Relaxed structures from a DFT study of these cases:
- an O vacancy with added N near the interface of amorphous Al2O3 on amorphous In3GaZn2O8
- an O vacancy near the interface of amorphous Al2O3 on amorphous In3GaZn2O8

They can include metastable forms and reference structures, such as a clean host or a free molecule. Learned potentials proposed many of the starting structures, and made any amorphous part.

A periodic cell (Al52Ga10In30NO157Zn20, charge +3, net moment 2 μB), relaxed in r2SCAN:
270
Lattice="11 0 0 0 11 0 0 0 26.1985" pbc="T T T"
O 0.338 10.111 0.214
O 7.542 9.467 0.254
In 8.254 3.509 0.358
In 2.533 3.796 0.571
O 5.564 7.133 0.57
Zn 6.889 0.216 0.799
Zn 3.562 0.383 0.761
O 9.236 5.185 0.975
Ga 5.731 5.257 1.023
O 5.976 3.21 1.149
In 3.508 7.479 1.089
In 9.403 9.156 1.086
O 1.363 7.774 1.182
O 3.853 5.235 1.402
In 0.083 6.098 1.393
Zn 0.038 2.559 1.554
O 9.192 2.255 1.709
O 3.273 9.712 1.717
O 3.288 2.111 1.871
Zn 1.34 9.735 1.952
O 1.047 4.059 2.268
O 5.826 0.133 2.44
O 9.416 7.531 2.42
O 0.838 0.883 2.49
O 8.831 10.558 2.583
Zn 8.437 5.765 2.651
In 5.304 2.147 2.772
O 6.507 5.644 2.755
O 4.003 7.303 3.16
Ga 10.333 0.207 3.409
Ga 2.293 1.636 3.391
Zn 4.117 5.212 3.377
Zn 8.885 2.793 3.51
In 4.288 9.532 3.533
O 0.551 6.596 3.624
O 0.207 9.527 3.62
O 7.163 2.049 3.879
O 9.432 4.571 3.987
Ga 10.169 7.809 4.124
In 7.265 10.754 4.097
O 3.486 0.451 4.192
O 4.66 3.532 4.241
Zn 2.314 7.186 4.194
In 0.641 4.528 4.298
O 6.13 8.999 4.252
In 6.378 6.959 4.52
O 10.015 1.514 4.626
O 1.748 2.638 4.846
O 2.669 5.367 4.802
O 8.511 7.207 5.031
O 2.914 8.765 5.155
Zn 1.169 9.572 5.34
In 6.344 2.956 5.563
O 6.826 5.061 5.649
O 8.648 10.213 5.731
O 6.258 0.618 5.847
Zn 4.231 0.65 5.917
O 10.819 8.199 5.925
In 8.947 5.123 5.995
In 3.192 3.889 6.065
O 0.078 4.924 6.294
Zn 1.114 1.651 6.446
O 5.255 7.075 6.353
In 9.119 1.092 6.481
O 4.604 2.439 6.71
O 8.135 3.043 6.742
O 1.204 10.721 6.85
In 8.824 8.45 6.888
Zn 0.404 6.648 7.029
In 3.813 8.295 7.054
Zn 5.878 5.519 7.274
O 4.204 10.347 7.372
O 10.6 1.905 7.582
O 2.082 2.962 7.621
O 9.328 6.505 7.641
In 6.374 10.75 7.722
O 1.799 7.855 7.904
O 4.195 4.788 8.042
O 7.154 8.878 8.17
Ga 0.843 9.541 8.182
O 8.128 0.751 8.382
In 3.892 2.615 8.667
In 7.949 2.892 8.833
O 10.1 9.229 8.784
O 6.842 4.834 8.95
In 0.397 3.035 9.047
Zn 8.683 5.688 9.235
O 5.37 0.922 9.275
O 4.421 8.455 9.326
In 3.746 10.526 9.484
O 9.555 3.988 9.69
O 1.744 9.789 9.825
O 2.749 1.352 9.906
In 4.893 5.289 9.942
Zn 2.338 7.728 9.881
In 6.491 8.298 10.077
In 8.906 0.031 10.236
O 1.75 3.876 10.359
O 8.475 7.241 10.422
Ga 10.117 8.161 10.353
O 10.514 1.405 10.455
O 4.562 3.306 10.628
O 0.526 7.042 10.602
Zn 1.156 0.473 10.761
O 7.783 1.954 10.78
O 3.175 6.311 10.912
Zn 5.87 1.839 10.969
O 7.206 10.021 11.056
Ga 2.859 2.83 11.447
O 5.947 6.536 11.403
O 10.076 9.616 11.551
In 1.256 5.413 11.723
In 9.336 2.898 11.781
N 3.74 9.728 11.925
Zn 7.928 6.299 12.069
O 4.847 9.201 12.119
O 2.012 1.422 12.319
O 10.925 3.939 12.437
O 8.02 4.495 12.566
O 5.41 1.236 12.732
In 4.276 6.194 12.696
Zn 6.412 10.592 12.685
O 3.111 4.322 12.773
O 8.473 7.784 13.279
Ga 9.923 9.04 13.291
O 10.004 1.41 13.382
Ga 0.833 1.411 13.69
O 0.601 8.335 13.739
In 2.46 9.355 13.692
O 0.928 5.661 13.953
O 3.569 7.546 13.991
Ga 5.864 2.173 14.204
O 5.634 4.025 14.159
Al 0.01 4.19 14.16
Al 7.611 4.232 14.253
O 7.663 2.451 14.528
Zn 3.659 4.107 14.575
O 6.417 10.243 14.585
O 1.36 10.895 14.572
O 1.028 2.886 14.777
In 7.219 8.339 14.774
Al 0.709 7.044 14.948
O 9.409 9.884 14.869
O 9.463 4.489 14.958
In 9.11 1.073 15.259
O 7.318 5.721 15.329
O 3.067 9.31 15.712
O 10.143 7.215 15.802
O 5.228 1.505 15.864
O 4.03 5.72 15.917
Al 3.644 7.577 15.904
Al 9.005 5.866 15.997
O 5.633 7.607 15.96
O 1.903 6.85 16.192
Al 6.124 10.971 16.2
O 3.046 3.471 16.329
Al 1.846 10.468 16.303
Al 5.764 5.766 16.393
Al 9.78 8.928 16.363
Al 1.207 2.602 16.588
O 10.384 2.042 16.694
Al 2.349 5.176 16.742
O 8.094 8.44 16.726
O 7.771 0.359 16.759
O 2.059 1.096 16.88
Al 4.567 2.76 17.005
O 0.657 4.308 17.029
O 0.307 9.66 16.952
O 5.761 4.087 17.179
O 5.491 9.785 17.344
Al 9.74 3.489 17.492
O 8.87 5.063 17.534
Al 6.519 8.209 17.552
O 8.02 2.797 17.878
O 3.86 7.715 17.866
O 6.604 6.33 17.971
Al 7.248 4.379 18.153
O 2.597 10.198 18.196
Al 7.867 1.131 18.368
Al 4.107 9.373 18.373
O 4.196 1.942 18.476
O 2.551 5.283 18.477
Al 2.51 1.064 18.749
Al 0.842 9.573 18.706
O 1.406 2.551 18.758
Al 2.733 6.939 18.996
Al 1.119 4.35 19.141
O 6.435 0.516 19.194
O 10.178 3.447 19.246
O 1.329 7.95 19.178
O 9.321 0.812 19.341
O 6.794 8.49 19.279
O 10.156 9.057 19.29
O 0.811 0.193 19.541
O 0.018 5.709 19.475
Al 10.868 1.803 19.554
Al 7.198 6.758 19.722
O 7.494 4.698 19.891
Al 10.656 7.402 19.94
Al 5.04 1.469 20.007
Al 9.419 5.013 20.026
O 8.909 6.78 20.04
O 4.518 9.323 20.151
Al 9.452 10.303 20.288
O 3.321 0.816 20.429
Al 6.354 9.937 20.351
O 3.444 6.756 20.582
O 1.844 4.28 20.9
O 5.919 6.348 20.883
O 5.883 2.786 20.958
O 7.953 10.182 21.103
O 0.43 1.888 21.269
Al 6.087 4.594 21.331
Al 4.833 7.72 21.349
O 5.533 0.311 21.427
Al 0.939 0.175 21.484
O 2.018 9.78 21.532
Al 3.748 10.389 21.538
O 9.781 4.654 21.719
Al 2.938 5.47 21.664
O 0.125 7.394 21.654
O 10.393 10.395 21.748
O 6.177 8.749 21.981
Al 1.367 3.069 22.1
O 4.351 4.534 22.203
Al 6.459 1.629 22.295
Al 1.672 8.142 22.411
O 8.137 2.176 22.648
Al 0.13 5.744 22.585
O 3.621 8.341 22.573
Al 7.557 9.528 22.7
O 7.153 4.785 22.818
O 1.915 6.314 22.814
Al 8.714 3.903 22.907
O 2.757 2.373 22.983
O 0.674 4.054 23.322
O 3.935 10.887 23.338
O 0.985 0.402 23.43
Al 4.125 3.357 23.504
O 8.991 8.874 23.511
Al 10.453 10.002 23.458
O 7.025 0.047 23.607
O 5.567 2.338 23.686
Al 2.61 0.851 23.896
O 0.73 8.793 23.882
O 10.039 5.888 23.981
O 5.023 6.472 23.965
Al 6.541 5.743 24.207
Al 4.133 7.916 24.201
Al 8.447 1.393 24.256
Al 5.38 10.792 24.372
O 9.265 3.368 24.548
Al 9.288 7.361 24.482
O 9.803 0.314 24.587
O 7.57 7.075 24.832
O 5.385 9.085 24.816
Al 10.955 4.046 24.914
O 3.994 3.398 25.276
O 2.812 8.053 25.344
Al 0.469 0.694 25.386
O 6.549 4.581 25.545
O 2.283 0.71 25.576
Al 5.66 2.592 25.593
Al 1.019 8.436 25.644
O 7.422 1.766 25.665
O 5.15 0.763 25.846
O 0.384 2.451 25.809
Al 6.555 8.187 25.805
O 10.262 7.796 25.882
O 1.007 5.039 25.96

A periodic cell (Al52Ga10In30NO157Zn20, charge +1), relaxed in r2SCAN:
270
Lattice="11 0 0 0 11 0 0 0 26.1985" pbc="T T T"
O 7.54 9.475 0.242
O 0.323 10.064 0.213
In 8.232 3.51 0.408
In 2.55 3.77 0.616
O 5.546 7.158 0.61
Zn 6.913 0.233 0.792
Zn 3.585 0.344 0.762
O 9.212 5.182 1.009
Ga 5.728 5.271 1.036
O 5.967 3.194 1.149
In 3.475 7.461 1.1
In 9.39 9.107 1.083
O 1.321 7.73 1.159
O 3.853 5.223 1.414
In 0.076 6.041 1.415
Zn 0.041 2.481 1.6
O 9.186 2.236 1.723
O 3.26 9.68 1.728
O 3.279 2.066 1.878
Zn 1.328 9.693 1.96
O 1.039 4.018 2.265
O 5.836 0.12 2.412
O 9.427 7.498 2.421
O 0.841 0.831 2.526
O 8.842 10.517 2.588
Zn 8.438 5.736 2.708
In 5.308 2.119 2.782
O 6.501 5.626 2.759
O 3.951 7.272 3.166
Ga 2.308 1.586 3.424
Zn 4.127 5.19 3.408
Ga 10.335 0.133 3.459
Zn 8.886 2.729 3.551
O 0.557 6.545 3.621
O 0.224 9.468 3.627
In 4.265 9.477 3.561
O 7.155 1.994 3.903
O 9.439 4.516 4
Ga 10.167 7.756 4.141
In 7.258 10.715 4.117
O 3.525 0.418 4.205
O 4.666 3.501 4.236
O 6.14 8.95 4.179
In 0.652 4.483 4.318
Zn 2.307 7.145 4.269
In 6.395 6.926 4.552
O 10.004 1.454 4.653
O 2.673 5.317 4.818
O 1.749 2.606 4.853
O 8.512 7.148 5.025
O 2.928 8.737 5.199
Zn 1.162 9.502 5.376
In 6.325 2.9 5.591
O 6.82 5.014 5.646
O 8.685 10.141 5.708
O 6.268 0.529 5.894
O 10.811 8.131 5.911
Zn 4.224 0.557 5.972
In 8.942 5.057 6.019
In 3.191 3.885 6.148
O 0.082 4.895 6.299
O 5.248 7.058 6.339
In 9.112 1.006 6.527
Zn 1.089 1.635 6.462
O 4.586 2.375 6.699
O 8.127 2.981 6.724
O 1.097 10.704 6.836
In 8.823 8.418 6.95
Zn 0.388 6.614 7.065
In 3.85 8.295 7.143
Zn 5.873 5.505 7.278
O 4.165 10.345 7.483
O 10.558 1.963 7.561
O 2.079 2.895 7.643
O 9.303 6.446 7.64
In 6.324 10.706 7.824
O 1.789 7.818 7.884
O 4.189 4.737 7.997
O 7.143 8.84 8.239
Ga 0.871 9.518 8.199
O 8.119 0.711 8.422
In 3.881 2.443 8.673
O 10.129 9.116 8.729
In 7.971 2.869 8.826
O 6.84 4.775 8.908
In 0.387 2.992 9.086
O 5.361 0.88 9.345
Zn 8.637 5.681 9.264
O 4.403 8.33 9.29
O 9.547 3.986 9.7
O 2.721 1.264 9.933
In 4.866 5.195 9.932
Zn 2.303 7.673 9.865
O 1.713 9.719 9.853
In 3.801 10.404 9.858
In 6.442 8.306 10.21
Ga 10.145 8.133 10.346
In 8.806 0.054 10.363
O 1.732 3.822 10.375
O 8.493 7.237 10.442
O 10.477 1.382 10.457
O 4.531 3.241 10.571
O 0.532 6.988 10.637
Zn 1.105 0.411 10.759
O 7.777 2.009 10.795
O 3.187 6.266 10.869
Zn 5.885 1.855 11.004
O 7.105 10.101 11.119
O 6.041 6.353 11.313
Ga 2.857 2.774 11.474
O 10.06 9.608 11.521
In 9.344 2.924 11.8
In 1.346 5.368 11.781
O 5.03 8.642 12.033
N 4.075 9.819 12.001
Zn 7.991 6.283 12.087
O 1.98 1.346 12.306
O 10.91 3.977 12.478
In 4.365 6.696 12.525
Zn 5.874 10.569 12.644
O 3.054 4.24 12.726
O 8.083 4.506 12.651
O 5.309 1.436 12.77
O 8.525 7.77 13.297
Ga 9.978 9.033 13.272
O 9.994 1.4 13.357
In 2.623 9.503 13.557
Ga 0.821 1.41 13.681
O 0.669 8.409 13.71
O 0.953 5.668 14.012
O 3.333 7.471 14.033
Al 0.015 4.217 14.198
Ga 5.885 2.234 14.253
O 5.702 4.082 14.301
Al 7.631 4.255 14.325
Zn 3.732 4.322 14.463
O 7.692 2.471 14.566
O 6.352 10.326 14.568
O 1.37 10.905 14.556
In 7.233 8.473 14.699
O 0.996 2.876 14.774
O 9.402 9.898 14.837
Al 0.815 7.123 14.912
O 9.505 4.475 15.099
In 9.127 1.08 15.243
O 7.376 5.756 15.369
O 3.114 9.358 15.682
O 10.215 7.258 15.78
O 5.236 1.552 15.898
O 4.039 5.766 15.931
Al 3.632 7.615 15.886
O 5.65 7.648 15.897
Al 9.044 5.949 16.031
Al 6.114 0.015 16.192
Al 1.866 10.491 16.242
O 3.043 3.52 16.275
Al 5.785 5.802 16.344
O 1.906 6.893 16.255
Al 9.809 8.948 16.32
Al 1.238 2.616 16.556
O 7.777 0.376 16.745
O 10.406 2.036 16.706
Al 2.367 5.199 16.716
O 8.121 8.447 16.684
O 2.094 1.114 16.862
O 0.325 9.699 16.924
Al 4.555 2.833 16.977
O 0.663 4.316 17.029
O 5.76 4.143 17.195
O 5.509 9.816 17.341
Al 9.778 3.555 17.4
Al 6.537 8.239 17.504
O 8.906 5.145 17.588
O 8.043 2.859 17.821
O 3.879 7.743 17.86
O 6.608 6.385 17.95
Al 7.261 4.431 18.127
O 2.613 10.234 18.201
Al 7.885 1.193 18.323
Al 4.116 9.4 18.345
O 4.205 2.015 18.463
O 2.557 5.295 18.463
Al 2.539 1.104 18.712
O 1.429 2.568 18.749
Al 0.853 9.61 18.667
Al 2.722 6.961 18.954
Al 1.107 4.37 19.096
O 6.451 0.585 19.166
O 10.204 3.483 19.185
O 1.334 7.993 19.162
O 6.798 8.537 19.249
O 9.319 0.857 19.324
O 10.157 9.092 19.254
O 0.035 5.755 19.442
O 0.804 0.212 19.529
Al 10.876 1.836 19.509
Al 7.195 6.803 19.695
O 7.482 4.743 19.872
Al 9.424 5.044 19.943
Al 10.657 7.441 19.906
Al 5.063 1.542 19.982
O 8.911 6.817 20.018
O 4.52 9.37 20.137
Al 6.36 9.995 20.304
Al 9.457 10.34 20.251
O 3.332 0.883 20.405
O 3.423 6.789 20.556
O 1.826 4.306 20.891
O 5.915 6.4 20.873
O 5.897 2.841 20.964
O 7.956 10.215 21.071
O 0.428 1.906 21.245
Al 6.109 4.644 21.323
Al 4.812 7.772 21.311
O 5.549 0.373 21.394
Al 0.94 0.195 21.45
O 2.052 9.822 21.532
Al 3.769 10.479 21.489
O 9.81 4.649 21.628
Al 2.922 5.5 21.64
O 0.125 7.439 21.622
O 10.396 10.409 21.72
O 6.151 8.799 21.972
Al 1.344 3.095 22.083
O 4.34 4.577 22.2
Al 6.487 1.686 22.304
Al 1.674 8.161 22.389
Al 0.083 5.766 22.526
O 3.601 8.291 22.582
O 8.149 2.285 22.683
Al 7.537 9.582 22.666
O 7.157 4.853 22.826
O 1.864 6.308 22.797
O 2.734 2.411 22.998
Al 8.787 4.08 22.963
O 0.611 4.049 23.323
O 3.948 10.915 23.296
O 0.983 0.418 23.416
Al 10.434 10.013 23.425
Al 4.114 3.398 23.504
O 8.96 8.908 23.479
O 7.005 0.088 23.571
O 5.56 2.388 23.683
O 9.806 5.89 23.783
Al 2.614 0.858 23.876
O 0.717 8.808 23.862
O 4.973 6.439 24.062
Al 6.519 5.76 24.23
Al 4.107 7.905 24.212
Al 8.513 1.502 24.263
Al 5.38 10.801 24.347
Al 9.219 7.382 24.425
O 9.808 0.327 24.571
O 9.304 3.359 24.597
O 7.519 7.114 24.838
O 5.348 9.097 24.818
Al 0.029 3.868 24.953
O 3.979 3.398 25.285
O 2.781 8.037 25.347
Al 0.494 0.612 25.376
O 2.31 0.615 25.552
Al 5.655 2.591 25.587
O 6.558 4.599 25.569
Al 0.986 8.404 25.625
O 7.43 1.783 25.657
O 5.152 0.767 25.824
O 0.431 2.347 25.849
O 10.232 7.76 25.815
Al 6.516 8.211 25.823
O 0.981 4.97 25.956

A periodic cell (Al52Ga10In30NO157Zn20, charge -1), relaxed in r2SCAN:
270
Lattice="11 0 0 0 11 0 0 0 26.1985" pbc="T T T"
O 7.538 9.474 0.246
O 0.334 10.073 0.208
In 8.233 3.519 0.394
In 2.546 3.751 0.643
O 5.539 7.162 0.622
Zn 6.943 0.238 0.828
Zn 3.591 0.345 0.781
O 9.218 5.186 1.008
O 5.96 3.19 1.148
Ga 5.724 5.27 1.051
In 3.464 7.461 1.113
In 9.393 9.112 1.094
O 1.313 7.735 1.161
O 3.846 5.224 1.415
In 0.084 6.032 1.427
Zn 0.036 2.421 1.633
O 9.166 2.249 1.714
O 3.266 9.68 1.743
O 3.278 2.045 1.907
Zn 1.331 9.727 1.964
O 1.026 3.985 2.267
O 5.842 0.119 2.426
O 9.44 7.491 2.413
O 0.853 0.795 2.569
O 8.843 10.534 2.565
Zn 8.452 5.728 2.722
In 5.321 2.124 2.799
O 6.52 5.64 2.752
O 3.928 7.271 3.17
Zn 4.126 5.201 3.425
Ga 10.311 0.094 3.525
Ga 2.329 1.556 3.474
Zn 8.858 2.742 3.541
O 0.571 6.521 3.614
O 0.232 9.443 3.626
In 4.275 9.468 3.582
O 7.151 1.979 3.938
O 9.436 4.517 4.019
Ga 10.186 7.734 4.129
O 4.713 3.538 4.191
O 6.154 8.931 4.189
In 7.256 10.715 4.161
O 3.554 0.397 4.265
In 0.647 4.446 4.319
Zn 2.311 7.134 4.314
O 10.037 1.52 4.601
In 6.417 6.899 4.582
O 2.656 5.298 4.82
O 1.766 2.598 4.881
O 8.536 7.145 5.015
O 2.94 8.743 5.222
Zn 1.17 9.498 5.378
In 6.302 2.896 5.631
O 8.852 10.182 5.558
O 6.849 5.016 5.68
O 10.841 8.107 5.897
O 6.323 0.499 5.973
Zn 4.288 0.528 6.056
In 8.96 4.996 6.079
In 3.131 3.931 6.225
O 0.118 4.876 6.3
O 5.127 6.945 6.254
In 9.176 1.057 6.483
Zn 1.172 1.621 6.523
O 4.502 2.403 6.607
O 8.124 2.963 6.733
O 1.109 10.69 6.841
In 8.878 8.428 6.863
Zn 0.388 6.59 7.087
In 3.895 8.294 7.146
Zn 5.859 5.514 7.321
O 10.604 2.075 7.487
O 4.269 10.339 7.612
O 2.12 2.852 7.737
O 9.365 6.435 7.657
O 1.784 7.791 7.859
O 7.15 8.742 7.974
In 6.414 10.774 7.994
O 4.165 4.742 8.061
Ga 0.919 9.499 8.208
O 8.36 0.562 8.37
In 3.991 2.566 8.714
In 7.775 2.793 8.846
O 10.16 9.16 8.77
O 5.946 1.744 8.895
O 6.833 4.837 8.893
In 0.378 3.032 9.117
O 4.386 8.066 9.232
Zn 8.627 5.621 9.265
O 9.438 3.871 9.707
Zn 2.289 7.55 9.825
O 1.782 9.679 9.822
O 3.249 1.111 10.006
In 4.81 5.23 10.047
In 6.579 8.223 9.951
In 3.95 10.13 9.953
O 6.113 10.276 10.134
In 9.243 0.083 10.18
Ga 10.166 8.069 10.332
O 10.847 1.336 10.35
O 1.849 3.75 10.379
O 8.512 7.227 10.403
O 0.531 6.916 10.596
Zn 1.498 0.458 10.672
O 4.637 3.273 10.715
Zn 5.953 1.594 10.909
O 7.952 1.691 10.858
O 3.202 6.317 11.021
O 6.018 6.513 11.124
O 9.864 9.528 11.517
Ga 3.015 2.785 11.593
In 9.21 2.984 11.848
In 1.437 5.322 11.825
N 3.76 9.568 12.041
Zn 7.842 6.447 12.143
In 4.5 7.582 12.237
O 2.067 1.34 12.329
O 10.879 3.952 12.409
O 7.977 4.581 12.593
O 6.375 8.604 12.592
O 5.317 1.301 12.691
O 2.897 4.113 12.871
Zn 5.397 10.362 12.886
O 9.967 1.429 13.293
Ga 9.911 8.971 13.298
O 8.741 7.542 13.524
In 2.363 9.619 13.509
Ga 0.79 1.506 13.6
O 0.627 8.412 13.746
O 0.831 5.722 13.942
O 3.64 7.07 14.011
Al 10.948 4.249 14.13
Zn 3.968 5.044 14.095
Ga 5.811 2.209 14.173
O 5.67 4.057 14.214
Al 7.537 4.275 14.275
O 7.644 2.475 14.481
In 7.115 8.482 14.549
O 1.239 0.001 14.579
O 6.291 10.404 14.671
O 0.902 2.919 14.76
O 9.384 9.938 14.811
Al 0.733 7.104 14.942
O 9.442 4.513 15.024
In 9.093 1.107 15.196
O 7.296 5.731 15.386
O 2.971 9.276 15.561
Al 3.647 7.562 15.821
O 5.205 1.605 15.877
O 10.207 7.261 15.884
O 5.613 7.671 15.948
Al 8.983 5.969 15.976
O 4.06 5.719 16.08
Al 6.094 0.085 16.248
O 1.921 6.824 16.177
Al 1.795 10.483 16.222
Al 9.74 8.967 16.291
O 2.934 3.478 16.405
Al 5.782 5.832 16.426
Al 1.227 2.634 16.51
O 8.063 8.481 16.623
O 10.365 2.041 16.695
Al 2.401 5.156 16.719
O 7.774 0.412 16.766
O 2.018 1.096 16.875
Al 4.508 2.88 16.943
O 0.268 9.701 16.928
O 0.594 4.298 17.089
O 5.758 4.143 17.239
Al 9.786 3.571 17.407
O 5.458 9.87 17.38
Al 6.517 8.293 17.47
O 8.882 5.151 17.554
O 8.05 2.87 17.854
O 3.826 7.764 17.867
O 6.611 6.413 17.983
Al 7.267 4.43 18.131
O 2.577 10.229 18.186
Al 7.902 1.211 18.333
O 4.207 1.995 18.433
Al 4.079 9.403 18.359
O 2.505 5.311 18.479
Al 2.531 1.121 18.683
Al 0.812 9.613 18.658
O 1.416 2.558 18.821
Al 2.687 6.97 18.95
Al 1.063 4.369 19.07
O 6.465 0.605 19.187
O 10.183 3.487 19.215
O 1.3 8.001 19.171
O 6.793 8.573 19.237
O 10.125 9.092 19.277
O 9.312 0.87 19.36
Al 10.872 1.842 19.535
O 0.003 5.759 19.469
O 0.772 0.191 19.562
Al 7.183 6.841 19.685
O 7.476 4.742 19.887
Al 10.635 7.445 19.917
Al 5.055 1.555 19.956
Al 9.402 5.046 19.967
O 8.887 6.824 20.056
O 4.508 9.379 20.154
Al 6.359 10.018 20.292
Al 9.454 10.351 20.269
O 3.329 0.886 20.391
O 3.399 6.804 20.558
O 1.799 4.319 20.909
O 5.904 6.418 20.869
O 5.874 2.855 20.962
O 7.947 10.221 21.085
O 0.41 1.896 21.284
Al 6.109 4.661 21.309
Al 4.794 7.787 21.305
O 5.54 0.386 21.398
Al 0.928 0.187 21.454
Al 3.768 10.504 21.487
Al 2.906 5.506 21.636
O 0.121 7.44 21.634
O 2.057 9.832 21.563
O 9.797 4.648 21.653
O 10.387 10.403 21.746
O 6.137 8.802 21.985
Al 1.338 3.098 22.089
O 4.33 4.591 22.204
Al 6.462 1.706 22.293
Al 1.672 8.158 22.399
Al 0.081 5.761 22.535
O 3.594 8.275 22.598
O 8.129 2.28 22.687
Al 7.527 9.578 22.669
O 7.147 4.854 22.829
O 1.859 6.307 22.812
O 2.733 2.41 23.001
Al 8.77 4.063 22.969
O 0.611 4.044 23.34
O 3.95 10.917 23.305
Al 10.425 10.004 23.444
O 0.98 0.414 23.451
Al 4.105 3.411 23.51
O 8.949 8.904 23.486
O 7.006 0.084 23.589
O 5.552 2.396 23.687
O 9.817 5.899 23.803
Al 2.616 0.862 23.887
O 0.712 8.803 23.871
O 4.963 6.426 24.094
Al 6.514 5.759 24.237
Al 4.103 7.897 24.223
Al 8.476 1.464 24.258
Al 9.214 7.384 24.436
Al 5.379 10.794 24.36
O 9.793 0.319 24.578
O 9.296 3.36 24.597
O 7.513 7.113 24.846
O 5.345 9.091 24.825
Al 0.023 3.865 24.968
O 3.971 3.394 25.294
Al 0.496 0.616 25.369
O 2.779 8.045 25.357
O 2.318 0.638 25.568
Al 5.645 2.582 25.596
O 6.559 4.603 25.577
Al 0.983 8.41 25.635
O 7.421 1.779 25.662
O 5.15 0.762 25.831
O 10.223 7.779 25.82
Al 6.512 8.21 25.835
O 0.412 2.341 25.865
O 0.986 4.962 25.968
